Relaxed structures from a DFT study of interstitial F in amorphous InGaZnO4

They can include metastable forms and reference structures, such as a clean host or a free molecule. Learned potentials proposed many of the starting structures, and made any amorphous part.

A periodic cell (FGa24In24O96Zn24, charge -1), relaxed in r2SCAN:
169
Lattice="12.9318 0 0 0 12.9318 0 0 0 12.9318" pbc="T T T"
O 10.504 7.835 0.03
O 11.115 1.646 0.113
In 7.788 3.518 0.12
O 4.587 8.634 0.16
In 6.381 7.176 0.331
Zn 2.724 9.066 0.265
Zn 11.136 6.09 0.418
O 7.956 1.402 0.465
O 0.154 6.284 0.492
O 1.589 11.904 0.51
O 2.566 1.575 0.671
Ga 3.318 5.481 0.716
O 7.784 5.577 0.657
O 5.079 0.975 0.821
Ga 1.453 3.019 0.92
O 1.002 9.128 0.951
Ga 0.185 10.818 1.036
In 5.577 10.208 1.15
O 4.951 5.893 1.338
In 11.048 3.279 1.526
Ga 8.677 11.544 1.564
O 2.258 4.406 1.844
Ga 0.602 7.537 1.77
Zn 10.432 8.601 1.785
Zn 2.614 12.802 1.822
O 6.823 8.645 1.854
O 6.846 11.814 1.879
O 0.044 2.607 1.998
O 8.957 3.361 1.975
O 10.854 5.337 2.249
O 4.064 11.343 2.288
O 9.536 10.167 2.418
In 8.733 5.471 2.507
O 9.643 12.841 2.485
In 8.434 1.499 2.747
O 1.938 6.776 2.76
O 12.58 11.064 2.77
In 5.286 0.134 2.885
O 12.149 8.117 2.871
Zn 5.348 5.47 3.095
O 9.36 7.433 3.115
O 6.468 1.805 3.197
O 3.08 0.74 3.43
Ga 1.521 5.063 3.473
In 7.964 8.963 3.547
O 2.389 9.195 3.515
Zn 10.847 11.621 3.485
O 11.138 2.735 3.841
O 7.131 5.043 3.79
Zn 0.433 9.645 3.816
Ga 0.007 2.348 3.851
Ga 3.684 10.458 3.926
Zn 3.261 2.566 3.994
In 11.152 6.563 4.013
O 4.575 3.892 4.14
O 1.517 3.331 4.24
O 5.407 9.78 4.154
O 4.646 6.864 4.296
O 12.821 5.386 4.437
Ga 2.842 7.577 4.351
O 0.273 0.733 4.663
In 6.476 3.129 4.781
O 5.441 12.528 4.946
O 8.554 2.232 4.985
O 9.486 5.168 4.958
O 8.229 10.34 5.021
Ga 1.994 0.197 5.067
Ga 10.041 3.349 5.147
O 2.358 5.839 5.088
O 2.7 11.447 5.127
O 7.193 7.596 5.249
Ga 5.359 8.326 5.324
O 10.716 11.922 5.375
Ga 7.652 5.782 5.541
Zn 6.504 11.036 5.532
Zn 4.272 5.318 5.594
O 0.353 9.459 5.709
O 3.076 1.496 5.898
O 3.538 8.511 5.91
O 11.234 7.167 6.024
Ga 0.818 5.369 6.074
O 6.23 4.747 6.239
Zn 12.136 12.829 6.26
Ga 9.405 11.074 6.413
Zn 8.105 1.2 6.618
Zn 1.695 10.582 6.582
In 4.822 0.542 6.661
O 6.293 2.077 6.666
Ga 12.617 8.155 6.76
O 7.805 12.189 6.812
O 10.531 3.533 6.893
O 0.613 3.751 6.895
O 5.955 9.398 6.875
O 1.05 12.531 6.939
O 3.532 4.472 7.198
In 10.365 5.651 7.172
In 7.817 8.379 7.225
O 9.584 9.356 7.187
O 8.377 6.18 7.301
O 0.78 6.7 7.308
In 2.361 2.734 7.392
F 4.957 6.809 7.652
In 5.406 3.685 7.94
In 4.13 8.863 7.971
O 11.808 1.005 8.093
O 10.25 11.623 8.109
O 2.504 10.125 8.22
In 12.113 3.18 8.33
O 4.172 1.939 8.362
O 5.156 12.389 8.397
Zn 3.229 5.877 8.548
O 12.374 8.685 8.49
O 8.575 1.166 8.635
Zn 10.733 9.781 8.747
O 11.52 5.248 8.815
In 7.187 12.329 8.849
Ga 10.269 0.319 8.924
In 0.772 0.067 8.97
O 1.28 2.262 9.123
Zn 12.896 6.561 9.172
O 7.472 7.835 9.188
Zn 7.758 5.919 9.276
O 2.903 7.562 9.29
O 6.704 4.188 9.514
In 1.212 9.388 9.679
Ga 4.455 0.705 9.764
O 3.988 4.452 9.758
O 0.092 11.191 9.768
O 5.076 9.315 9.938
Zn 7.562 2.333 10
O 7.696 10.742 9.982
O 11.289 2.926 10.239
O 3.03 12.406 10.216
O 1.174 5.353 10.331
Ga 6.877 9.128 10.343
O 6.328 0.78 10.459
O 9.264 5.87 10.521
O 10.201 9.317 10.587
In 2.252 3.549 10.664
O 10.25 12.764 10.726
Ga 10.138 4.291 10.905
O 0.157 7.853 10.898
Zn 4.069 10.826 10.859
Ga 5.367 4.611 10.969
O 0.189 0.626 11.1
O 3.601 1.787 11.143
In 3.997 7.794 11.074
Zn 9.262 10.895 11.15
Zn 11.987 11.907 11.241
O 8.772 3.045 11.271
O 2.627 9.553 11.291
O 5.53 6.37 11.398
Zn 9.208 7.653 11.37
Ga 12.188 2.183 11.667
Ga 0.99 6.455 11.789
Zn 11.712 8.921 11.8
In 2.103 0.322 11.907
O 7.505 8.46 11.937
O 0.75 3.158 12.154
O 5.896 3.311 12.167
O 5.36 11.297 12.25
Zn 9.545 0.804 12.363
O 3.413 4.027 12.489
O 2.655 6.819 12.53
In 6.57 0.005 12.588
O 10.881 4.395 12.585
O 11.829 10.678 12.687
O 8.601 11.845 12.683
Ga 4.322 2.362 12.81

A periodic cell (FGa24In24O96Zn24, charge -1), relaxed in HSE06:
169
Lattice="12.9318 0 0 0 12.9318 0 0 0 12.9318" pbc="T T T"
O 10.51 7.828 0.024
O 11.103 1.663 0.099
In 7.757 3.506 0.133
O 4.604 8.629 0.157
Zn 2.732 9.039 0.245
In 6.372 7.169 0.331
Zn 11.162 6.09 0.435
O 7.933 1.399 0.474
O 0.164 6.33 0.48
O 1.594 11.925 0.498
O 2.547 1.58 0.649
Ga 3.315 5.478 0.715
O 7.758 5.557 0.673
O 5.055 0.97 0.826
Ga 1.452 3.034 0.907
O 1.038 9.145 0.991
Ga 0.21 10.828 1.034
In 5.581 10.191 1.178
O 4.94 5.898 1.34
In 11.04 3.279 1.522
Ga 8.661 11.545 1.573
O 2.23 4.427 1.842
Ga 0.61 7.553 1.782
Zn 10.43 8.597 1.781
Zn 2.659 12.819 1.79
O 6.818 8.634 1.869
O 6.84 11.806 1.9
O 0.035 2.616 1.978
O 8.955 3.353 1.968
O 10.846 5.332 2.258
O 4.07 11.335 2.306
O 9.522 10.162 2.405
In 8.735 5.466 2.497
O 9.626 12.845 2.481
In 8.433 1.502 2.741
O 1.923 6.782 2.786
O 12.576 11.06 2.758
In 5.293 0.119 2.904
O 12.143 8.112 2.867
Zn 5.359 5.469 3.091
O 9.358 7.423 3.109
O 6.48 1.774 3.216
O 3.095 0.746 3.427
Ga 1.506 5.066 3.479
In 7.974 8.948 3.547
Zn 10.839 11.615 3.464
O 2.386 9.185 3.565
Ga 0.002 2.337 3.822
O 11.139 2.733 3.833
O 7.145 5.037 3.781
Zn 0.431 9.653 3.823
Ga 3.671 10.46 3.943
Zn 3.249 2.575 4.004
In 11.154 6.567 4.006
O 4.593 3.876 4.131
O 1.499 3.327 4.221
O 5.38 9.769 4.177
O 4.65 6.849 4.301
Ga 2.85 7.56 4.368
O 12.817 5.395 4.451
O 0.281 0.729 4.638
In 6.49 3.128 4.766
Ga 2.001 0.209 5.043
O 8.559 2.237 4.984
O 9.489 5.17 4.951
O 8.218 10.332 5.003
O 5.428 12.516 4.958
Ga 10.044 3.354 5.135
O 2.361 5.818 5.09
O 2.687 11.458 5.135
O 7.193 7.588 5.253
Ga 5.358 8.311 5.333
O 10.691 11.919 5.355
Ga 7.662 5.778 5.533
Zn 6.494 11.017 5.532
Zn 4.281 5.294 5.579
O 0.317 9.504 5.717
O 3.062 1.491 5.916
O 3.551 8.455 5.938
O 11.224 7.194 6.003
Ga 0.819 5.38 6.08
O 6.26 4.723 6.227
Zn 12.126 12.81 6.217
Ga 9.393 11.067 6.401
Zn 8.089 1.182 6.604
O 6.285 2.067 6.637
Zn 1.668 10.614 6.601
In 4.813 0.546 6.656
Ga 12.602 8.182 6.754
O 7.808 12.175 6.816
O 10.55 3.558 6.868
O 0.646 3.776 6.928
O 5.952 9.377 6.885
O 1.008 12.547 6.948
In 10.375 5.67 7.139
O 3.577 4.45 7.196
In 7.804 8.362 7.227
O 9.546 9.363 7.189
O 8.391 6.176 7.291
O 0.77 6.737 7.275
In 2.379 2.74 7.413
F 5.007 6.793 7.671
In 5.434 3.659 7.915
In 4.129 8.852 7.979
O 11.762 1.047 8.102
O 10.273 11.626 8.085
O 2.502 10.099 8.209
In 12.099 3.22 8.322
O 4.189 1.938 8.364
O 5.166 12.409 8.379
Zn 3.31 5.865 8.549
O 12.381 8.725 8.481
O 8.55 1.143 8.64
Zn 10.71 9.771 8.74
O 11.547 5.284 8.752
In 7.172 12.315 8.844
In 0.664 0.131 8.943
Ga 10.243 0.306 8.918
O 1.28 2.263 9.118
Zn 0.001 6.571 9.15
O 7.493 7.828 9.187
Zn 7.779 5.909 9.263
O 2.944 7.541 9.283
O 6.693 4.172 9.5
In 1.215 9.43 9.682
Ga 4.466 0.707 9.775
O 3.973 4.439 9.776
O 0.139 11.242 9.785
O 5.092 9.294 9.942
Zn 7.554 2.315 10.016
O 7.684 10.74 9.977
O 11.291 2.976 10.24
O 1.167 5.365 10.346
Ga 6.889 9.112 10.342
O 3.134 12.382 10.302
O 6.32 0.765 10.478
O 9.275 5.856 10.515
O 10.191 9.326 10.589
In 2.239 3.565 10.676
O 10.248 12.757 10.718
Ga 10.112 4.281 10.944
O 0.177 7.886 10.883
Zn 4.116 10.796 10.912
Ga 5.37 4.599 10.953
O 0.185 0.657 11.098
O 3.576 1.81 11.128
In 4.01 7.781 11.067
Zn 9.244 10.906 11.147
Zn 11.996 11.925 11.249
O 8.747 3.046 11.293
O 2.645 9.528 11.28
O 5.522 6.353 11.402
Zn 9.213 7.643 11.372
Ga 12.18 2.21 11.663
Ga 0.999 6.49 11.779
Zn 11.704 8.925 11.792
In 2.096 0.325 11.882
O 7.502 8.43 11.933
O 0.737 3.178 12.151
O 5.875 3.315 12.173
O 5.413 11.265 12.296
Zn 9.542 0.786 12.386
O 3.383 4.014 12.512
O 2.664 6.821 12.528
In 6.554 0.003 12.612
O 10.874 4.398 12.605
O 11.865 10.678 12.68
O 8.602 11.855 12.695
Ga 4.3 2.353 12.798
